Relaxed point defects in Zn3TeSe2 (Cc)

Each is one defect in a periodic cell, named by the atoms that it adds and removes. Nearby atoms may have rearranged, and its site needn't be the most stable one. Unless it was free, the lattice is the bulk crystal's, which may come from another functional.

One interstitial C atom (CSe16Te8Zn24, charge -1, atomic moments summing to 0.6 μB), loosely relaxed in r2SCAN+rVV10:
49
Lattice="-5.899 6.1391 6.684 -5.899 -6.1391 6.684 8.2769 6.1391 6.679" pbc="T T T"
Zn -1.157 -0.998 3.343
C 1.215 3.047 3.553
Se -2.164 1.106 4.109
Se 0.892 3.896 5.216
Zn -2.306 1.078 6.564
Zn -5.753 3.151 6.67
Zn -2.163 4.956 6.749
Zn -5.728 -1.172 6.758
Zn 4.869 4.968 6.805
Se -3.38 -0.999 7.401
Zn 1.497 3.168 7.353
Se -3.447 3.015 7.522
Se 7.202 5.101 7.532
Te 0.106 0.995 7.614
Se 3.824 2.978 7.777
Se 0.025 5.207 7.844
Zn -6.606 -3.171 9.698
Zn -3.66 -1.335 9.8
Zn -3.462 2.967 10.002
Zn 0.154 9.082 10.042
Zn 3.763 7.287 10.136
Zn -3.557 7.59 10.098
Zn 0.057 1.049 10.206
Zn -6.92 1.085 10.17
Zn 3.744 2.926 10.217
Zn -0.107 5.22 10.246
Te -8.124 -1.145 10.81
Se -4.575 0.965 10.83
Te -1.194 -1.135 10.894
Se 2.433 0.952 10.856
Se -8.099 3.101 10.917
Se -1.141 3.087 10.868
Te 2.468 5.121 10.864
Te -4.578 5.181 10.851
Se 2.462 9.226 10.886
Se -1.208 7.252 10.967
Zn -4.747 0.933 13.322
Zn 2.402 0.965 13.304
Zn -1.106 3.137 13.301
Zn -8.076 3.132 13.362
Zn -4.585 4.973 13.438
Zn -1.153 7.114 13.402
Se 1.226 2.993 13.998
Te -9.315 0.996 14.165
Te -2.272 1.004 14.219
Se -5.777 2.991 14.243
Se -2.269 5.09 14.221
Te 1.333 7.14 14.228
Zn -2.308 5.09 16.691

One interstitial C atom (CSe16Te8Zn24, charge +1, atomic moments summing to 0.7 μB), loosely relaxed in r2SCAN+rVV10:
49
Lattice="-5.899 6.1391 6.684 -5.899 -6.1391 6.684 8.2769 6.1391 6.679" pbc="T T T"
Zn -1.11 -1.027 3.314
C 1.898 3.136 3.782
Se -2.369 0.907 4.211
Se 0.447 3.074 4.791
Zn -2.376 1.038 6.684
Zn -5.758 3.185 6.667
Zn -5.733 -1.125 6.819
Zn -2.24 4.966 6.829
Zn 4.892 5.016 6.816
Zn 1.358 3.228 7.343
Se -3.403 -1.025 7.507
Se 7.21 5.127 7.541
Te 0.096 0.991 7.61
Se -3.469 3.017 7.562
Se 3.712 3.016 7.602
Se 0.061 5.217 7.65
Zn -7.557 -3.23 9.798
Zn -3.414 -1.15 9.951
Zn -3.447 2.956 10.042
Zn 0.227 9.104 9.988
Zn -6.868 1.121 10.12
Zn 3.797 2.947 10.071
Zn -0.038 5.145 10.11
Zn 3.59 7.215 10.139
Zn -3.274 7.455 10.051
Zn 0.136 1.153 10.217
Te -1.002 -1.072 10.912
Te -8.233 -0.992 10.898
Se -4.564 0.915 10.86
Se 2.474 1.046 10.888
Se -8.079 3.099 10.883
Se -1.13 3.111 10.878
Te 2.448 5.021 10.901
Te -4.547 5.207 10.85
Se -1.021 7.21 10.913
Se 2.492 9.25 10.891
Zn -4.682 1.024 13.309
Zn 2.387 0.988 13.349
Zn -8.053 3.193 13.327
Zn -1.048 3.176 13.318
Zn -4.535 4.989 13.433
Zn -1.153 7.125 13.358
Te -2.24 1.042 14.228
Te -9.308 1.072 14.16
Se -5.765 3.028 14.206
Se 1.268 3.018 14.168
Se -2.238 5.12 14.228
Te 1.317 7.183 14.214
Zn -2.422 5.152 16.678

One interstitial C atom (CSe16Te8Zn24, charge +3, atomic moments summing to 0.6 μB), relaxed in r2SCAN+rVV10:
49
Lattice="-5.899 6.1391 6.684 -5.899 -6.1391 6.684 8.2769 6.1391 6.679" pbc="T T T"
Zn -1.209 -1.06 3.385
Zn -1.069 3.016 3.36
Se -2.2 1.023 4.2
Se 1.253 3.128 4.152
Zn -2.773 1.012 6.512
Zn 1.156 3.411 6.51
Zn 5.115 5.469 6.622
Zn -5.712 3.186 6.684
Zn -5.886 -5.138 6.809
Zn -5.688 -1.154 6.759
Zn -2.232 5.043 6.788
C 2.433 0.996 7.52
Se -3.376 -1.04 7.561
Te 0.326 1.03 7.551
Se 3.406 2.641 7.607
Se -3.394 3.047 7.574
Se 7.214 5.083 7.612
Se 0.07 5.206 7.575
Zn -3.573 -0.987 10.013
Zn -3.414 2.924 10.028
Zn 0.065 5.137 10.022
Zn 3.681 2.905 10.143
Zn 0.216 9.057 10.077
Zn -6.946 1.135 10.193
Zn 0.146 1.124 10.191
Zn -3.401 7.285 10.191
Zn 3.751 7.309 10.2
Te -1.091 -1.092 10.841
Se -1.084 3.132 10.811
Se -1.066 7.136 10.849
Te -8.196 -1.024 10.89
Se -4.619 1.011 10.892
Se -8.187 3.085 10.905
Te -4.615 5.077 10.853
Te 2.517 5.106 10.852
Se 2.485 9.251 10.923
Se 2.41 1.037 11.035
Zn -0.746 2.848 13.137
Zn -0.833 7.169 13.202
Zn -4.727 1.016 13.306
Zn -8.142 3.123 13.343
Zn -4.714 4.676 13.348
Te -9.336 1.04 14.287
Te -2.287 1.155 14.278
Se -5.885 2.899 14.309
Se 1.329 3.069 14.263
Se -2.516 5.478 14.347
Te 1.439 7.17 14.281
Zn -2.412 5.187 16.864

One interstitial Be atom (BeSe16Te8Zn24, charge +2), relaxed in r2SCAN+rVV10:
49
Lattice="-5.899 6.1391 6.684 -5.899 -6.1391 6.684 8.2769 6.1391 6.679" pbc="T T T"
Zn -1.041 2.924 3.347
Zn -1.218 -1.051 3.356
Se -2.284 0.994 4.189
Se 1.259 3.097 4.197
Zn -2.384 0.913 6.614
Zn 1.439 3.142 6.613
Zn -2.293 5.065 6.735
Zn -5.756 -1.167 6.807
Zn 4.899 4.964 6.799
Te 0.112 1.047 7.531
Se -3.445 -1.048 7.562
Se 3.668 3.004 7.562
Se 0.044 4.973 7.617
Se 7.205 5.124 7.571
Se -3.319 2.978 7.651
Be -1.185 3.102 8.481
Zn -3.541 -1.047 10.01
Zn 3.701 2.934 10.014
Zn 0.036 5.189 10.127
Zn 0.159 9.079 10.054
Zn 0.187 1.039 10.179
Zn -6.988 1.127 10.173
Zn -3.548 2.911 10.156
Zn 3.669 7.243 10.151
Zn -3.392 7.274 10.172
Se -1.12 3.07 10.769
Te -8.177 -1.085 10.862
Te -1.085 -1.081 10.894
Se -4.679 0.927 10.931
Se 2.48 1.007 10.896
Se -8.192 3.093 10.906
Te -4.652 5.106 10.918
Te 2.485 5.056 10.901
Se -1.086 7.164 10.924
Se 2.47 9.235 10.876
Zn 2.376 0.989 13.347
Zn 2.309 9.306 13.28
Zn -4.717 1.04 13.361
Zn -8.143 3.158 13.351
Zn -1.134 7.148 13.373
Zn -4.555 4.837 13.479
Zn -1.026 3.165 13.637
Te -2.267 0.989 14.226
Se 1.298 2.996 14.24
Se -2.272 5.137 14.237
Te -9.355 1.049 14.264
Se -5.855 2.969 14.277
Te 1.328 7.152 14.26
Zn -2.367 5.124 16.708

One interstitial Be atom (BeSe16Te8Zn24), loosely relaxed in r2SCAN+rVV10:
49
Lattice="-5.899 6.1391 6.684 -5.899 -6.1391 6.684 8.2769 6.1391 6.679" pbc="T T T"
Zn -1.309 -0.994 3.359
Zn -1.049 2.957 3.365
Se 1.26 3.133 4.208
Se -2.316 1.051 4.253
Zn -5.707 -1.145 6.702
Zn -2.309 1.024 6.708
Zn 1.451 3.184 6.662
Zn -1.949 5.011 6.785
Zn 4.847 5 6.812
Te 0.152 1.078 7.543
Se -3.559 3.105 7.535
Se 0.338 5.15 7.51
Se -3.417 -0.995 7.565
Se 3.696 3.002 7.602
Se 7.161 5.127 7.574
Be -3.272 4.998 8.81
Zn -1.186 5.055 9.559
Zn -3.537 -1 10.024
Zn 0.156 9.08 10.018
Zn -6.954 1.171 10.145
Zn 3.628 3.063 10.09
Zn 0.177 1.091 10.159
Zn -3.21 2.902 10.162
Zn 3.608 7.162 10.22
Zn -3.318 7.377 10.194
Te -1.078 -1.072 10.891
Te -8.154 -1.034 10.901
Se -4.612 1.047 10.86
Se 2.489 1.012 10.894
Se -8.21 3.108 10.936
Te -4.694 5.119 10.852
Te 2.261 5.083 10.855
Se -1.036 7.161 10.936
Se 2.451 9.241 10.875
Se -0.955 3.042 11.027
Zn -4.594 1.046 13.312
Zn 2.275 1.019 13.333
Zn 2.409 9.309 13.315
Zn -8.05 3.235 13.382
Zn -1.135 7.153 13.386
Zn -0.948 3.17 13.465
Zn -4.532 5.001 13.54
Te -9.404 1.042 14.202
Se -5.769 3.012 14.218
Te 1.325 7.153 14.245
Te -2.191 1.065 14.291
Se 1.347 3.05 14.286
Se -2.226 5.122 14.253
Zn -2.355 5.115 16.726

One interstitial Be atom (BeSe16Te8Zn24, charge -2), loosely relaxed in r2SCAN+rVV10:
49
Lattice="-5.899 6.1391 6.684 -5.899 -6.1391 6.684 8.2769 6.1391 6.679" pbc="T T T"
Zn -1.006 -1.161 3.244
Zn -0.982 3.028 3.431
Se -2.095 0.914 4.056
Se 1.328 3.034 4.243
Zn -2.286 0.962 6.497
Zn -5.689 -1.154 6.708
Zn 1.438 3.197 6.692
Zn 4.905 5.032 6.754
Se -3.607 2.944 7.058
Se 0.31 5.211 7.365
Se -3.372 -1.044 7.51
Te 0.103 1.118 7.579
Se 3.726 3.043 7.553
Se -6.765 -3.132 7.681
Zn -2.092 4.697 8.142
Zn -3.433 2.224 9.347
Zn -0.107 5.254 9.815
Zn -1.167 1.552 9.924
Zn -3.548 -1.106 10.012
Zn -7.171 0.956 10.093
Zn 3.688 2.945 10.062
Zn -3.412 7.232 10.079
Zn 3.823 7.301 10.087
Be -2.062 3.804 10.221
Se 2.444 9.266 10.7
Te -1.068 -0.942 10.833
Se -4.832 0.869 10.762
Se 2.413 1.039 10.814
Te 2.552 5.202 10.796
Se -1.068 7.287 10.842
Se -8.137 3.08 10.855
Te -4.373 4.88 10.877
Te -8.203 -1.139 11.067
Se -0.321 3.313 11.385
Zn 2.344 9.272 13.127
Zn 2.485 1.012 13.228
Zn -4.616 1.101 13.194
Zn -8.121 3.097 13.328
Zn -1.161 7.161 13.295
Zn -4.573 5.056 13.488
Zn -0.839 3.294 13.722
Se -5.794 3.043 14.143
Te -9.244 0.904 14.182
Te -2.174 1.119 14.153
Te 1.283 7.132 14.161
Se 1.347 11.257 14.151
Se -2.252 5.195 14.275
Zn -5.753 3.045 16.592
Zn -2.276 5.242 16.763

One interstitial Be atom (BeSe16Te8Zn24, charge -1, atomic moments summing to 0.5 μB), loosely relaxed in r2SCAN+rVV10:
49
Lattice="-5.899 6.1391 6.684 -5.899 -6.1391 6.684 8.2769 6.1391 6.679" pbc="T T T"
Zn -0.996 -1.17 3.204
Zn -0.955 3.029 3.411
Se -2.055 0.916 4.03
Se 1.34 3.04 4.274
Zn -2.278 0.912 6.455
Zn 1.402 3.177 6.729
Zn -5.679 -1.148 6.785
Zn 4.896 5.043 6.765
Se -3.679 2.823 7.105
Se -3.357 -1.058 7.543
Se 3.705 3.059 7.55
Te 0.095 1.073 7.551
Se 0.232 5.162 7.556
Zn -2.211 4.713 7.713
Zn -3.49 2.126 9.407
Zn -1.146 1.583 9.865
Zn -3.498 -1.127 10.044
Zn 3.736 2.897 10.045
Zn 0.322 5.425 9.987
Zn -7.177 0.932 10.133
Be -2.173 3.803 10.105
Zn -3.397 7.235 10.117
Zn 3.879 7.375 10.054
Se 2.431 9.261 10.7
Te -1.033 -0.894 10.849
Se -4.85 0.786 10.841
Se 2.389 1.06 10.807
Te -4.355 4.867 10.842
Se -1.039 7.285 10.835
Se -8.104 3.074 10.856
Te 2.76 5.21 10.872
Te -8.21 -1.176 11.111
Se -0.413 3.467 11.256
Zn 2.29 9.251 13.117
Zn 2.438 1.028 13.215
Zn -4.676 1.052 13.272
Zn -8.114 3.103 13.317
Zn -1.183 7.172 13.296
Zn -4.532 5.019 13.474
Zn -0.875 3.333 13.634
Te -2.191 1.133 14.129
Se -5.802 3.041 14.144
Se 1.343 11.254 14.129
Te -9.3 0.953 14.217
Te 1.25 7.115 14.195
Se 1.449 3.02 14.329
Se -2.248 5.209 14.306
Zn -5.773 3.091 16.587
Zn -2.304 5.242 16.806

One interstitial Be atom (BeSe32Te16Zn48, charge +1, atomic moments summing to 0.5 μB), relaxed in r2SCAN+rVV10:
97
Lattice="4.7101 0 -13.3655 -14.1759 0 0.005 -7.0879 12.2782 0.0025" pbc="T T T"
Zn -9.304 9.365 -13.357
Zn -9.285 4.902 -13.276
Zn -12.86 11.144 -13.28
Zn -2.264 5.009 -13.221
Zn -5.785 11.089 -13.239
Se -14.13 9.175 -12.595
Te -6.983 1.03 -12.493
Te 0.097 1.015 -12.503
Se -10.523 2.962 -12.505
Se -3.437 3 -12.496
Se -6.983 5.084 -12.52
Se 0.184 5.136 -12.452
Te -10.559 7.112 -12.495
Te -3.462 7.185 -12.483
Se -7.022 9.103 -12.491
Se -3.461 11.24 -12.502
Se -10.548 11.255 -12.484
Be -12.586 6.436 -11.139
Zn -13.775 8.609 -10.203
Zn -10.451 2.869 -10.055
Zn -7.074 5.012 -10.068
Zn -3.429 2.884 -10.034
Zn -6.931 9.047 -10.022
Zn -3.433 11.197 -10.029
Zn -10.603 11.265 -10.019
Zn -6.993 0.994 -9.879
Zn 0.193 1.044 -9.912
Zn -0.179 5.02 -9.867
Zn -3.468 7.241 -9.88
Zn -10.391 7.326 -9.809
Te -15.133 10.97 -9.254
Se 2.51 0.944 -9.174
Se -8.177 3.03 -9.159
Te -11.725 5.044 -9.189
Te -4.631 5.02 -9.158
Se -4.64 9.235 -9.152
Se -4.651 0.965 -9.137
Se -1.12 2.964 -9.127
Se -8.107 7.062 -9.147
Se -1.173 7.071 -9.081
Se -11.652 9.25 -9.101
Te -8.151 11.17 -9.145
Zn -11.781 0.963 -6.713
Zn -4.725 0.961 -6.674
Zn -8.117 3.115 -6.694
Zn -1.026 3.099 -6.658
Zn -8.259 7.092 -6.681
Zn -4.576 9.288 -6.693
Zn -15.184 11.059 -6.668
Zn -4.59 4.935 -6.563
Zn -15.397 7.094 -6.626
Zn -11.633 9.301 -6.644
Zn -11.687 5.002 -6.488
Zn -8.119 11.078 -6.545
Te -9.317 0.966 -5.858
Te -2.263 0.98 -5.794
Se -12.879 2.983 -5.839
Se -5.82 2.974 -5.797
Se -2.265 5.04 -5.817
Se -9.349 5.067 -5.826
Te -5.796 7.142 -5.836
Te -12.909 7.179 -5.809
Se -16.447 9.133 -5.822
Se -9.339 9.099 -5.801
Se -12.896 11.213 -5.801
Se -5.797 11.23 -5.827
Zn -12.813 2.92 -3.367
Zn -2.332 5.041 -3.375
Zn -9.427 5.082 -3.355
Zn -16.371 9.105 -3.377
Zn -5.9 11.24 -3.378
Zn -9.276 1.115 -3.263
Zn -5.744 2.917 -3.337
Zn -5.789 7.257 -3.253
Zn -9.3 9.054 -3.343
Zn -12.984 11.215 -3.348
Zn -2.206 1.09 -3.201
Zn -12.837 7.252 -3.209
Se -3.426 7.111 -2.599
Se -6.97 0.974 -2.481
Se 0.123 0.986 -2.497
Se -10.515 3.076 -2.49
Se -3.439 3.068 -2.457
Te -14.052 5.049 -2.494
Te -6.959 5.059 -2.454
Se -10.516 7.106 -2.486
Se -6.998 9.23 -2.503
Te -17.607 11.219 -2.503
Te -10.524 11.179 -2.469
Se -14.085 9.21 -2.443
Zn -17.755 7.266 -0.218
Zn -6.986 9.318 -0.053
Zn -14.137 0.953 -0.042
Zn -7.068 0.99 -0.035
Zn -10.455 3.146 -0.023
Zn -3.347 3.112 -0.007
Zn -10.621 7.11 -0.04

One interstitial P atom (PSe16Te8Zn24, charge -3), loosely relaxed in r2SCAN+rVV10:
49
Lattice="-5.899 6.1391 6.684 -5.899 -6.1391 6.684 8.2769 6.1391 6.679" pbc="T T T"
Zn -1.191 -0.995 3.411
Zn -0.957 2.956 3.53
Se -2.228 1.027 4.332
Se 1.368 3.086 4.285
Zn -5.804 -5.164 6.677
Zn -5.647 -1.064 6.844
Zn 1.399 3.073 6.782
Zn 4.739 5.136 6.765
Zn -2.142 1.198 6.887
Se -4.188 2.965 6.995
Zn -2.158 4.498 7.152
Te 0.572 0.669 7.329
Se -3.325 -0.978 7.547
Se 0.347 5.171 7.539
Se 3.731 3.053 7.576
Se 7.019 5.26 7.595
Se -6.63 -3.118 7.785
P -1.593 2.677 8.583
Zn -3.685 2.781 9.417
Zn -0.052 1.494 9.931
Zn -3.539 -1.03 9.996
Zn -0.022 5.006 10.036
Zn 3.689 2.96 10.051
Zn -3.457 7.191 10.126
Zn -7.031 1.015 10.203
Zn 3.702 7.341 10.266
Te -4.568 4.881 10.711
Se 2.209 9.263 10.733
Te -1.073 -0.892 10.839
Se -4.674 0.986 10.825
Se 2.37 1.079 10.903
Se -8.186 3.08 10.898
Te 2.51 5.128 10.93
Se -1.123 7.14 10.868
Te -8.2 -1.128 11.086
Se -0.889 3.293 11.476
Zn 1.862 9.389 13.164
Zn -4.583 1.023 13.305
Zn -4.258 4.655 13.281
Zn -1.291 7.074 13.34
Zn -8.175 3.114 13.364
Zn -0.612 3.294 13.777
Se -5.84 2.963 14.123
Te -9.227 0.86 14.217
Te -2.18 1.2 14.329
Te 1.135 7.102 14.259
Se -2.146 5.054 14.42
Zn -5.963 3.009 16.569
Zn -2.422 5.166 16.855

One interstitial P atom (PSe16Te8Zn24, charge -1), loosely relaxed in r2SCAN+rVV10:
49
Lattice="-5.899 6.1391 6.684 -5.899 -6.1391 6.684 8.2769 6.1391 6.679" pbc="T T T"
Zn -1.114 -1.054 3.366
Zn -0.97 2.966 3.428
Se -2.085 0.964 4.265
Se 1.341 3.129 4.269
Se -4.156 2.824 6.252
Zn -5.802 -5.118 6.722
Zn -2.288 -2.957 6.678
Zn 1.431 3.184 6.736
Zn -2.013 0.978 6.796
Zn -5.667 -1.031 6.873
Zn 4.775 5.117 6.86
Zn -1.944 4.954 6.967
Se -3.344 -0.956 7.599
Te 0.461 0.923 7.602
Se 3.717 3.05 7.601
Se 0.382 5.202 7.631
Se 7.092 5.253 7.594
P -2.618 2.947 7.864
Zn -3.266 2.896 10.042
Zn -3.535 -0.974 10.052
Zn 3.72 3.001 10.064
Zn 0.098 5.147 10.083
Zn -6.941 1.12 10.204
Zn 0.238 1.145 10.183
Zn -3.417 7.254 10.181
Zn 3.787 7.427 10.421
Se 2.166 9.305 10.665
Te -1.092 -0.987 10.933
Se -4.602 1.04 10.935
Se -8.161 3.112 10.915
Te -4.546 5.014 10.893
Se -1.097 7.133 10.924
Te -8.096 -1.049 11.003
Se 2.556 1.026 10.95
Se -0.937 3.122 10.998
Te 2.565 5.165 10.964
Zn 1.871 9.396 13.192
Zn -4.565 1.093 13.39
Zn -0.805 3.172 13.444
Zn -1.244 7.107 13.395
Zn -4.414 4.843 13.488
Se -5.87 3.012 14.153
Te -9.246 0.975 14.269
Se 1.467 3.062 14.323
Se -2.145 5.04 14.299
Te 1.176 7.158 14.292
Te -2.163 1.172 14.393
Zn -5.994 2.968 16.573
Zn -2.318 5.089 16.791

One interstitial P atom (PSe16Te8Zn24, charge +1), loosely relaxed in r2SCAN+rVV10:
49
Lattice="-5.899 6.1391 6.684 -5.899 -6.1391 6.684 8.2769 6.1391 6.679" pbc="T T T"
Zn -1.156 -1.015 3.287
Zn -1.112 2.956 3.396
Se -2.346 0.98 4.081
Se 1.16 2.991 4.305
Zn -2.537 0.942 6.501
Zn -5.772 3.163 6.674
Zn -5.869 -5.097 6.773
Zn -5.816 -1.158 6.777
Zn 1.289 3.115 6.778
Zn -2.268 4.963 6.812
Zn 4.887 5.088 6.77
Te 0.04 0.772 7.221
Se -3.507 -1.081 7.522
Se -3.464 2.965 7.505
Se 3.633 3.086 7.514
Se 7.195 5.128 7.495
Se 0.05 5.044 7.591
P -1.159 0.851 9.393
Zn 0.233 9.017 9.903
Zn -3.753 -1.176 9.983
Zn -3.226 2.75 9.978
Zn 3.772 3.076 9.984
Zn -0.001 5.291 10.029
Zn -6.964 1.131 10.129
Zn 3.624 7.304 10.067
Zn -3.435 7.234 10.183
Zn 0.398 1.876 10.639
Te -1.212 -1.244 10.763
Te -4.572 4.954 10.772
Te -8.212 -1.029 10.907
Se -4.645 0.928 10.865
Se -8.137 3.133 10.873
Te 2.453 5.134 10.867
Se -1.112 7.264 10.909
Se 2.44 9.274 10.885
Se 2.581 1.149 10.982
Se -1.181 3.559 11.247
Zn -4.76 0.881 13.306
Zn -8.15 3.153 13.324
Zn -4.463 4.724 13.345
Zn -1.169 7.194 13.362
Zn -1.027 3.317 13.662
Te -2.292 1.085 14.161
Se -5.826 2.912 14.164
Te 1.282 7.178 14.217
Te -9.313 1.036 14.282
Se 1.289 3.031 14.311
Se -2.323 5.243 14.341
Zn -2.427 5.18 16.767

One interstitial P atom (PSe16Te8Zn24, charge +3), loosely relaxed in r2SCAN+rVV10:
49
Lattice="-5.899 6.1391 6.684 -5.899 -6.1391 6.684 8.2769 6.1391 6.679" pbc="T T T"
Zn -1.174 -1.066 3.258
Zn -1.092 2.998 3.306
Se -2.297 0.999 4.004
Se 1.161 2.919 4.336
Zn -2.528 1.201 6.323
Zn -5.808 3.189 6.618
Zn -5.904 -5.108 6.689
Zn 1.281 3.313 6.763
Zn -2.263 5.059 6.786
Zn 4.788 5.038 7.053
Te 0.048 0.928 7.547
Se 3.567 3.007 7.542
Se -3.499 3.071 7.504
Se 7.157 5.129 7.474
Se -3.363 -0.935 7.59
Se 0.033 5.157 7.603
P -2.037 0.464 8.975
Zn -3.385 2.926 9.99
Zn 3.708 2.981 10.019
Zn 0.168 9.027 9.975
Zn 0.035 5.172 10.059
Zn 3.612 7.311 10.089
Zn -7.039 1.153 10.176
Zn -3.368 7.211 10.151
Zn 0.341 1.32 10.315
Zn -3.871 -1.134 10.394
Te -1.104 -1.044 10.844
Te -8.183 -1.049 10.889
Se -4.705 1.042 10.917
Se 2.578 0.998 10.908
Se -8.195 3.153 10.909
Se -1.083 3.156 10.899
Te -4.635 5.049 10.853
Te 2.504 5.106 10.912
Se -1.082 7.173 10.905
Se 2.424 9.278 10.863
Zn -8.079 3.161 13.348
Zn -1.194 7.158 13.341
Zn -4.774 0.992 13.371
Zn -1.006 3.219 13.376
Zn -4.533 4.846 13.429
Zn 2.278 5.087 13.469
Te -2.305 1.106 14.182
Se -5.829 2.999 14.238
Se 1.291 3.039 14.228
Se -2.269 5.143 14.206
Te -9.361 1.1 14.259
Te 1.241 7.268 14.267
Zn -2.337 5.088 16.644

One interstitial P atom (PSe16Te8Zn24, charge -2, atomic moments summing to 0.6 μB), loosely relaxed in r2SCAN+rVV10:
49
Lattice="-5.899 6.1391 6.684 -5.899 -6.1391 6.684 8.2769 6.1391 6.679" pbc="T T T"
Zn -1.204 -0.997 3.414
Zn -0.942 2.948 3.496
Se -2.216 1.032 4.322
Se 1.373 3.083 4.276
Zn -5.8 -5.171 6.667
Zn -5.653 -1.073 6.841
Zn 1.426 3.136 6.758
Zn 4.762 5.12 6.785
Zn -2.185 1.121 6.872
Se -4.148 2.92 6.996
Zn -2.157 4.585 7.138
Te 0.513 0.771 7.401
Se -3.336 -1.002 7.563
Se 3.731 3.046 7.581
Se 0.332 5.176 7.557
Se 7.048 5.238 7.598
Se -6.665 -3.126 7.742
P -1.82 2.71 8.567
Zn -3.856 2.814 9.501
Zn -0.026 1.389 9.948
Zn -3.542 -1.025 10.008
Zn 0.112 5.115 10.043
Zn 3.698 2.941 10.058
Zn -3.42 7.205 10.129
Zn -7.056 1.009 10.228
Zn 3.739 7.368 10.234
Te -4.591 4.946 10.794
Se 2.248 9.263 10.762
Te -1.083 -0.914 10.86
Se -4.703 0.964 10.858
Se 2.411 1.038 10.893
Se -8.18 3.08 10.909
Te 2.586 5.149 10.928
Se -1.092 7.147 10.877
Te -8.191 -1.155 11.077
Se -0.836 3.278 11.274
Zn 1.859 9.348 13.192
Zn -4.598 1.042 13.33
Zn -1.281 7.083 13.341
Zn -8.17 3.108 13.367
Zn -4.311 4.704 13.378
Zn -0.628 3.235 13.626
Te -9.235 0.866 14.23
Se -5.847 2.975 14.162
Te -2.172 1.195 14.291
Se -2.125 5.025 14.348
Te 1.133 7.08 14.28
Zn -5.927 3.015 16.605
Zn -2.382 5.137 16.809

One interstitial P atom (PSe16Te8Zn24, atomic moments summing to 0.6 μB), loosely relaxed in r2SCAN+rVV10:
49
Lattice="-5.899 6.1391 6.684 -5.899 -6.1391 6.684 8.2769 6.1391 6.679" pbc="T T T"
Zn -1.118 -1.075 3.322
Zn -0.964 2.967 3.415
Se -2.14 0.956 4.17
Se 1.336 3.126 4.265
Se -3.989 2.795 6.395
Zn -5.822 -5.154 6.695
Zn -2.249 -2.965 6.68
Zn -2.255 0.964 6.67
Zn 1.402 3.224 6.72
Zn 4.841 5.035 6.838
Zn -5.668 -1.126 6.854
Zn -1.87 5.083 6.938
Se 7.169 5.142 7.549
Se -3.367 -0.994 7.612
Te 0.21 1.059 7.591
Se 3.686 3.022 7.584
Se 0.424 5.259 7.641
P -2.569 3.151 8.038
Zn 0.008 9.107 9.941
Zn 3.735 2.97 10.043
Zn -3.509 -0.993 10.069
Zn 0.104 5.168 10.088
Zn -6.934 1.127 10.206
Zn 0.201 1.177 10.212
Zn -3.253 2.922 10.218
Zn -3.391 7.273 10.174
Zn 3.764 7.326 10.19
Se 2.297 9.244 10.733
Te -1.056 -1.005 10.922
Se -4.595 1.03 10.918
Se 2.529 1.026 10.926
Se -8.15 3.106 10.914
Te -4.566 5.065 10.916
Te 2.572 5.128 10.948
Se -1.08 7.149 10.928
Te -8.088 -1.05 11.003
Se -0.919 3.168 11.059
Zn 1.929 9.217 13.215
Zn -4.56 1.139 13.364
Zn -1.251 7.097 13.389
Zn -0.841 3.245 13.495
Zn -4.539 4.964 13.519
Se -5.845 3.036 14.195
Te -9.265 1 14.262
Te -2.129 1.131 14.271
Se 1.439 3.016 14.319
Se -2.247 5.085 14.32
Te 1.179 7.052 14.3
Zn -2.311 5.11 16.799

One interstitial P atom (PSe16Te8Zn24, charge +2, atomic moments summing to 0.6 μB), relaxed in r2SCAN+rVV10:
49
Lattice="-5.899 6.1391 6.684 -5.899 -6.1391 6.684 8.2769 6.1391 6.679" pbc="T T T"
Zn -1.188 -1.036 3.31
Zn -1.091 2.959 3.377
Se -2.296 0.985 4.138
Se 1.191 3.016 4.301
Zn -2.531 0.963 6.541
Zn -5.898 -5.116 6.737
Zn -5.773 3.155 6.661
Zn 1.341 3.275 6.744
Zn -5.828 -1.154 6.784
Zn -2.268 4.985 6.792
Zn 4.872 5.081 6.933
Te 0.121 0.891 7.403
Se -3.506 -1.088 7.529
Se -3.461 2.997 7.528
Se 3.637 3.061 7.525
Se 7.203 5.111 7.521
Se 0.046 5.12 7.578
P -1.467 0.74 9.314
Zn 0.247 9.001 9.91
Zn -3.74 -1.141 10.003
Zn -3.389 2.889 9.996
Zn 3.741 3.02 9.997
Zn 0.042 5.294 10.016
Zn -6.964 1.129 10.131
Zn 3.671 7.284 10.104
Zn -3.419 7.261 10.151
Zn 0.361 1.68 10.518
Te -1.11 -1.19 10.849
Te -4.622 5.052 10.848
Te -8.184 -1.039 10.895
Se -4.636 0.964 10.878
Se 2.555 1.052 10.928
Se -8.161 3.11 10.878
Te 2.476 5.11 10.874
Se -1.111 7.247 10.91
Se 2.46 9.253 10.879
Se -1.146 3.431 11.072
Zn -4.742 0.946 13.318
Zn -8.155 3.144 13.321
Zn -4.493 4.771 13.414
Zn -1.155 7.186 13.362
Zn -0.993 3.268 13.532
Te -2.281 1.102 14.189
Se -5.842 2.948 14.185
Te 1.29 7.183 14.223
Te -9.34 1.036 14.254
Se 1.292 3.017 14.286
Se -2.277 5.191 14.266
Zn -2.359 5.106 16.696
